Relaxed point defects in ZnTe (F-43m)

Each is one defect in a periodic cell, named by the atoms that it adds and removes. Nearby atoms may have rearranged, and its site needn't be the most stable one. Unless it was free, the lattice is the bulk crystal's, which may come from another functional.

One interstitial H atom (HTe27Zn27, charge +1), loosely relaxed in HSE06:
55
Lattice="9.1727 0 -9.1727 0 9.1727 -9.1727 9.1727 9.1727 0" pbc="T T T"
Te 10.967 10.471 -17.022
Te 13.791 13.757 -16.802
Te 16.824 16.802 -16.798
H 10.194 11.557 -15.988
Te 10.728 7.626 -13.754
Te 16.84 13.757 -13.763
Te 13.779 16.813 -13.761
Te 7.639 10.662 -13.731
Te 13.802 10.705 -13.748
Te 10.763 13.803 -13.706
Zn 6.143 6.123 -12.242
Zn 9.237 9.175 -12.21
Zn 12.261 12.205 -12.201
Zn 6.139 12.252 -12.217
Zn 9.188 15.333 -12.185
Te 10.723 4.576 -10.708
Te 7.68 7.635 -10.72
Te 13.777 7.636 -10.698
Te 4.648 10.675 -10.73
Te 10.724 10.702 -10.685
Te 16.827 10.711 -10.717
Te 7.67 13.762 -10.694
Te 13.781 13.762 -10.713
Te 10.749 16.828 -10.682
Zn 3.081 6.095 -9.159
Zn 9.231 6.149 -9.189
Zn 6.177 9.172 -9.179
Zn 12.254 9.173 -9.173
Zn 9.193 12.242 -9.164
Zn 15.268 12.206 -9.189
Zn 6.133 15.295 -9.175
Te 7.627 4.616 -7.703
Te 4.644 7.613 -7.667
Te 10.719 7.653 -7.641
Te 7.673 10.696 -7.646
Te 13.76 10.702 -7.644
Te 10.723 13.753 -7.641
Zn 3.075 3.07 -6.106
Zn 0.031 6.11 -6.114
Zn 6.137 6.128 -6.097
Zn 12.259 6.147 -6.14
Zn 9.193 9.186 -6.11
Zn 15.276 9.179 -6.138
Zn 6.159 12.23 -6.118
Zn 3.206 9.068 -6.027
Zn 8.81 3.457 -5.741
Te 4.615 4.58 -4.587
Te 7.674 7.64 -4.582
Te 10.722 10.701 -4.59
Zn 3.08 0.018 -3.078
Zn 0.028 3.067 -3.074
Zn 3.093 6.112 -3.052
Zn 6.137 9.157 -3.047
Zn 3.2 3.129 -0.102
Zn 9.084 9.11 -0.064

One interstitial H atom (HTe27Zn27, atomic moments summing to 0.6 μB), loosely relaxed in HSE06:
55
Lattice="9.1727 0 -9.1727 0 9.1727 -9.1727 9.1727 9.1727 0" pbc="T T T"
Zn 15.313 15.32 -18.323
Te 11.068 10.394 -17.142
Te 13.786 13.775 -16.802
Te 16.846 16.841 -16.802
H 9.914 11.365 -15.986
Zn 6.138 9.206 -15.274
Te 10.718 7.666 -13.759
Te 13.786 10.71 -13.756
Te 16.851 13.76 -13.762
Te 13.794 16.817 -13.759
Te 7.613 10.709 -13.693
Te 10.743 13.809 -13.713
Zn 6.149 6.121 -12.23
Zn 12.242 6.144 -12.223
Zn 3.084 9.172 -12.233
Zn 9.197 9.205 -12.217
Zn 15.31 9.194 -12.216
Zn 6.118 12.248 -12.205
Zn 12.25 12.241 -12.221
Zn 9.173 15.296 -12.22
Te 10.718 4.598 -10.697
Te 7.679 7.642 -10.706
Te 13.777 7.657 -10.69
Te 4.642 10.683 -10.728
Te 10.723 10.715 -10.69
Te 16.846 10.711 -10.694
Te 7.652 13.77 -10.684
Te 13.797 13.752 -10.706
Te 10.735 16.769 -10.74
Zn 6.144 3.071 -9.154
Zn 3.09 6.111 -9.178
Zn 9.203 6.141 -9.156
Zn 6.153 9.172 -9.17
Zn 12.256 9.196 -9.164
Zn 9.19 12.253 -9.165
Te 4.659 7.59 -7.653
Te 7.643 4.627 -7.646
Te 10.726 7.661 -7.635
Te 7.668 10.703 -7.643
Te 13.78 10.714 -7.634
Te 10.726 13.765 -7.64
Zn 3.081 3.078 -6.104
Zn 0.033 6.131 -6.115
Zn 6.142 6.116 -6.092
Zn 12.25 6.144 -6.108
Zn 3.179 9.099 -6.083
Zn 9.191 9.189 -6.102
Zn 6.147 12.241 -6.115
Zn 9.016 3.244 -5.91
Te 4.596 4.597 -4.569
Te 7.66 7.656 -4.576
Te 10.73 10.702 -4.582
Zn 0.034 3.065 -3.057
Zn 3.173 3.121 -0.081
Zn 9.175 9.11 -0.076

One interstitial H atom (HTe27Zn27, charge -1), relaxed in HSE06:
55
Lattice="9.1727 0 -9.1727 0 9.1727 -9.1727 9.1727 9.1727 0" pbc="T T T"
Te 13.845 13.723 -16.883
Te 10.705 10.732 -16.813
Te 16.821 16.849 -16.821
Zn 12.244 9.21 -15.273
Zn 12.781 14.801 -14.742
Te 10.702 7.671 -13.755
Te 7.67 10.727 -13.75
Te 13.759 10.743 -13.758
Te 16.885 13.726 -13.845
Te 13.742 17.049 -13.777
Te 10.638 13.726 -13.677
H 13.813 13.888 -13.706
Zn 14.834 14.906 -12.681
Zn 9.191 3.104 -12.225
Zn 12.228 6.133 -12.227
Zn 9.079 9.1 -12.171
Zn 15.276 9.207 -12.243
Zn 12.16 12.186 -12.159
Te 7.501 7.483 -10.846
Te 10.683 4.635 -10.685
Te 13.748 7.674 -10.704
Te 10.657 10.609 -10.672
Te 4.597 10.726 -10.676
Te 16.809 10.736 -10.71
Te 7.648 13.767 -10.699
Te 10.697 16.849 -10.698
Te 13.67 13.725 -10.63
Zn 6.177 9.099 -9.267
Zn 9.17 0.048 -9.175
Zn 6.121 3.103 -9.155
Zn 12.219 3.104 -9.185
Zn 15.304 6.164 -9.201
Zn 9.168 6.319 -9.179
Zn 9.169 12.206 -9.177
Zn 3.038 6.158 -9.141
Zn 12.15 9.099 -9.085
Te 7.659 4.636 -7.664
Te 7.676 10.609 -7.688
Te 13.738 10.722 -7.681
Te 10.69 13.76 -7.655
Te 4.59 7.673 -7.644
Te 10.824 7.485 -7.523
Zn 6.145 0.107 -6.154
Zn 9.263 9.099 -6.196
Zn 6.187 12.184 -6.184
Zn 3.057 3.07 -6.117
Zn 9.161 3.106 -6.127
Zn 6.118 6.134 -6.119
Zn 0.031 6.157 -6.133
Te 4.583 4.596 -4.591
Te 7.642 7.674 -4.599
Te 10.665 10.723 -4.608
Zn 6.112 3.075 -3.061
Zn 3.02 0.108 -3.029
Zn 9.146 6.165 -3.043

One interstitial H atom (HTe27Zn27, charge -2, atomic moments summing to 0.5 μB), relaxed in HSE06:
55
Lattice="9.1727 0 -9.1727 0 9.1727 -9.1727 9.1727 9.1727 0" pbc="T T T"
Te 13.856 13.733 -16.891
Te 10.705 10.739 -16.813
Te 16.825 16.853 -16.826
Zn 12.246 9.219 -15.273
Zn 12.771 14.799 -14.751
Te 10.701 7.678 -13.757
Te 7.667 10.723 -13.754
Te 13.761 10.756 -13.758
Te 16.901 13.731 -13.841
Te 13.759 17.044 -13.76
Te 10.628 13.735 -13.666
H 13.799 13.869 -13.72
Zn 14.819 14.869 -12.697
Zn 9.189 3.098 -12.231
Zn 12.224 6.139 -12.228
Zn 9.079 9.105 -12.168
Zn 15.27 9.217 -12.249
Zn 12.162 12.198 -12.159
Te 7.508 7.487 -10.839
Te 10.686 4.635 -10.683
Te 13.748 7.686 -10.703
Te 10.663 10.612 -10.669
Te 4.592 10.722 -10.678
Te 16.814 10.741 -10.706
Te 7.647 13.76 -10.698
Te 10.693 16.852 -10.695
Te 13.675 13.73 -10.617
Zn 6.18 9.105 -9.266
Zn 9.166 0.04 -9.18
Zn 6.114 3.096 -9.159
Zn 12.229 3.106 -9.182
Zn 9.172 6.321 -9.173
Zn 9.167 12.204 -9.179
Zn 3.027 6.152 -9.147
Zn 12.15 9.103 -9.082
Te 7.66 4.634 -7.662
Te 7.679 10.612 -7.681
Te 13.744 10.722 -7.67
Te 4.589 7.678 -7.646
Te 10.696 13.759 -7.65
Te 10.833 7.484 -7.512
Zn 6.14 0.083 -6.156
Zn 9.265 9.103 -6.194
Zn 6.189 12.198 -6.182
Zn 9.162 3.107 -6.118
Zn 6.117 6.139 -6.122
Zn 0.027 6.152 -6.145
Zn 12.224 12.238 -6.123
Te 4.582 4.598 -4.59
Te 7.641 7.685 -4.598
Te 10.677 10.723 -4.601
Zn 6.11 3.068 -3.062
Zn 3.017 0.083 -3.034
Zn 9.129 6.159 -3.043
Zn 6.13 6.159 -0.043
